Relaxed point defects in Zn2GeSiP4 (I-4)

Each is one defect in a periodic cell, named by the atoms that it adds and removes. Nearby atoms may have rearranged, and its site needn't be the most stable one. Unless it was free, the lattice is the bulk crystal's, which may come from another functional.

Sn in place of one Si atom (Ge6P24Si5SnZn12, charge +2), loosely relaxed in r2SCAN:
48
Lattice="2.7064 -8.1193 -5.2975 2.7064 8.1193 -5.2975 8.1193 -2.7064 5.2975" pbc="T T T"
Si 8.113 -0.019 -7.941
Zn 5.38 2.73 -7.944
Zn 5.227 -2.544 -7.671
P 3.926 1.287 -6.769
P 4.031 -4.172 -6.612
P 6.827 -1.276 -6.595
Ge 5.29 0.034 -5.406
Zn 2.715 -2.68 -5.303
Ge 5.341 -5.441 -5.172
Zn 8.1 -2.668 -5.223
P 6.232 1.934 -4.402
P 4.574 3.506 -4.38
P 9.543 -1.368 -3.963
P 4.121 -1.338 -3.967
P 4.055 -6.827 -3.862
P 6.735 -4.039 -3.944
P 12.171 -4.022 -3.915
Si 5.464 -2.65 -2.739
Si 10.784 -2.746 -2.704
Zn 2.651 -0.04 -2.669
Zn 8.114 -5.425 -2.623
Zn 8.349 -0.163 -2.417
Sn 5.421 2.664 -2.189
P 4.168 -3.948 -1.492
P 6.736 -6.854 -1.353
P 9.496 -4.007 -1.366
P 9.504 1.484 -1.354
P 9.542 -9.415 -1.335
P 1.307 -1.439 -1.343
P 6.711 -1.379 -1.346
P 3.885 1.181 -1.09
P 6.937 4.185 -1.119
Zn 5.496 -5.321 -0.12
Ge 2.808 -2.71 -0.105
Zn 10.734 -0.063 -0.083
Ge 8.152 -8.107 -0.008
Ge 8.129 -2.701 -0.008
Zn 0.027 -0.006 0.007
Zn 5.412 -0.095 0.144
Ge 8.165 2.695 0.111
P 9.43 -6.709 1.341
P 6.829 -4.088 1.338
P 3.977 -1.414 1.436
P 9.419 -1.317 1.36
P 6.826 1.303 1.393
Si 8.136 -5.403 2.618
Zn 5.5 -2.704 2.658
Si 8.127 -0.015 2.658

Sn in place of one Si atom (Ge6P24Si5SnZn12, charge +1, atomic moments summing to 0.4 μB), loosely relaxed in r2SCAN:
48
Lattice="2.7064 -8.1193 -5.2975 2.7064 8.1193 -5.2975 8.1193 -2.7064 5.2975" pbc="T T T"
Si 8.111 -0.034 -7.936
Zn 5.312 -2.62 -7.755
P 3.944 1.286 -6.774
P 4.053 -4.169 -6.619
P 6.834 -1.31 -6.614
Ge 5.316 0.031 -5.411
Zn 2.728 8.104 -5.286
Ge 5.347 -5.449 -5.176
Zn 8.105 -2.663 -5.212
P 6.207 1.981 -4.411
P 4.54 3.523 -4.377
P 4.117 -1.343 -3.978
P 4.061 -6.834 -3.864
P 6.734 -4.04 -3.94
P 12.194 -4.022 -3.871
P 9.511 -1.348 -3.93
Zn 2.677 -5.382 -2.66
Si 10.776 -2.726 -2.705
Si 5.46 -2.644 -2.741
Zn 2.652 -0.043 -2.674
Zn 8.115 -5.431 -2.619
Zn 8.302 -0.113 -2.444
Sn 5.427 2.686 -2.186
P 4.168 -3.942 -1.492
P 9.492 -3.995 -1.372
P 1.295 -1.435 -1.354
P 6.715 -1.368 -1.36
P 9.547 -9.412 -1.323
P 6.723 -6.852 -1.349
P 9.499 1.477 -1.337
P 3.896 1.177 -1.093
P 6.953 4.179 -1.079
Zn 5.484 -5.322 -0.11
Ge 2.79 -2.712 -0.104
Zn 10.728 -0.07 -0.104
Ge 8.124 -8.116 -0.001
Zn 10.832 -5.392 -0.024
Ge 8.12 -2.695 -0.01
Zn 5.415 -0.103 0.145
Ge 8.205 2.696 0.146
P 9.414 -6.704 1.331
P 6.821 -4.096 1.346
P 3.98 -1.419 1.441
P 9.422 -1.312 1.353
P 6.839 1.296 1.4
Si 8.116 -5.409 2.621
Zn 5.498 -2.71 2.678
Si 8.14 -0.019 2.669

Sn in place of one Si atom (Ge16P64Si15SnZn32), relaxed in r2SCAN:
128
Lattice="0 -10.8257 -10.595 -10.8257 0 -10.595 10.8257 0 -10.595" pbc="T T T"
P -1.382 -9.544 -27.852
P 1.418 -9.56 -25.262
P -1.421 -6.69 -25.263
P -4.116 -9.438 -25.144
Si -5.41 -8.125 -23.84
Sn -0.002 -8.126 -23.845
Si 5.405 -8.125 -23.838
Si -0.001 -2.719 -23.836
P -6.73 -9.421 -22.549
P 4.084 -9.418 -22.543
P -4.086 -6.833 -22.546
P -1.317 -4.013 -22.535
P -1.434 -9.54 -22.421
P 1.428 -6.711 -22.419
Ge -8.118 -8.124 -21.193
Ge 8.114 -8.125 -21.196
Zn 5.41 -5.42 -21.194
Ge 2.705 -2.716 -21.192
Ge -2.747 -8.139 -21.149
Ge 2.743 -8.112 -21.147
Zn -0.009 -5.391 -21.14
P -9.414 -9.515 -19.842
P -4.032 -9.52 -19.802
P 1.417 -9.512 -19.829
P 6.825 -9.519 -19.839
P -6.827 -6.732 -19.838
P -1.424 -6.74 -19.827
P 4.029 -6.73 -19.802
P -4.005 -4.107 -19.836
P 1.423 -4.093 -19.814
P -1.414 -1.326 -19.843
Zn -0.011 -2.721 -18.556
Zn -5.423 -8.115 -18.539
Zn -0.003 -8.127 -18.542
Zn 5.42 -8.136 -18.541
Si -2.714 -5.421 -18.534
Si 2.712 -5.417 -18.527
Zn 5.41 -2.711 -18.545
Si -2.705 -0.009 -18.547
P -6.789 -9.55 -17.271
P -9.446 -6.705 -17.255
P 6.786 -6.702 -17.272
P -4.025 -1.304 -17.253
P 1.393 -1.334 -17.286
P -1.39 -9.536 -17.241
P 4.028 -9.537 -17.244
P -4.031 -6.716 -17.241
P 1.385 -6.714 -17.243
P -6.805 -4.12 -17.25
P -1.392 -4.123 -17.248
P 4.025 -4.117 -17.238
Zn 8.088 -8.131 -15.95
Zn -8.09 -8.119 -15.949
Zn -2.71 -8.127 -15.891
Zn 2.706 -8.125 -15.895
Ge -5.416 -5.414 -15.893
Ge -0.002 -5.415 -15.891
Ge 5.413 -5.418 -15.892
Zn -8.122 -2.715 -15.892
Zn -2.708 -2.711 -15.894
Zn 2.701 -2.712 -15.895
Ge -5.412 -0.01 -15.894
Ge 0.015 -0.049 -15.94
Ge 5.41 -0.009 -15.893
P -4.126 -9.442 -14.536
P 1.292 -9.441 -14.539
P -6.712 -6.811 -14.549
P -1.296 -6.808 -14.537
P 4.119 -6.809 -14.538
P -9.538 -4.035 -14.542
P -4.124 -4.024 -14.538
P 1.289 -4.024 -14.535
P 6.698 -4.015 -14.544
P -6.706 -1.398 -14.538
P -1.295 -1.387 -14.543
P 4.126 -1.41 -14.542
Zn -8.088 -5.397 -13.254
Zn -2.746 -0.029 -13.255
Si -0.001 -8.125 -13.243
Zn -2.71 -5.415 -13.25
Zn 2.705 -5.416 -13.25
Zn 8.095 -5.382 -13.245
Si -5.415 -2.712 -13.237
Si -0.004 -2.704 -13.243
Si 5.412 -2.713 -13.25
Zn 2.73 -0.043 -13.244
Zn 8.117 -0.009 -13.249
P -1.32 -9.422 -11.952
P -4.099 -6.827 -11.955
P 1.317 -6.828 -11.951
P -6.725 -4.003 -11.95
P -1.322 -4.003 -11.953
P 4.097 -4.008 -11.954
P -9.507 -1.42 -11.953
P 6.727 -1.419 -11.952
P -4.108 -1.424 -11.946
P 1.313 -1.41 -11.941
Zn -0.004 -5.415 -10.602
Zn 5.415 -5.423 -10.604
Ge -2.709 -2.71 -10.594
Ge 2.709 -2.712 -10.6
Ge 8.113 -2.715 -10.595
Zn -10.824 -0.009 -10.601
Zn -5.413 -0.002 -10.597
Zn 5.41 -0.005 -10.602
Zn 0.002 -0.035 -10.548
P -4.01 -4.099 -9.252
P -6.821 -1.325 -9.253
P -1.417 -6.733 -9.249
P 1.411 -4.099 -9.249
P -1.427 -1.332 -9.218
P 3.999 -1.32 -9.243
Zn -0.002 -8.122 -7.958
Si -2.713 -5.411 -7.961
Si 2.703 -5.415 -7.951
Zn 0.009 -2.704 -7.962
Zn 5.41 -2.713 -7.954
Si -8.117 -0.014 -7.96
Si -2.715 -0.007 -7.931
Si 2.709 -0.004 -7.941
P -1.396 -4.09 -6.693
P 1.39 -1.303 -6.653
P -4.028 -1.308 -6.644
Ge -0.019 -5.374 -5.345
Zn -2.702 -2.712 -5.301
Ge 0 -0.01 -5.297
P -1.293 -1.399 -3.941
Zn 2.706 -0.007 -2.655
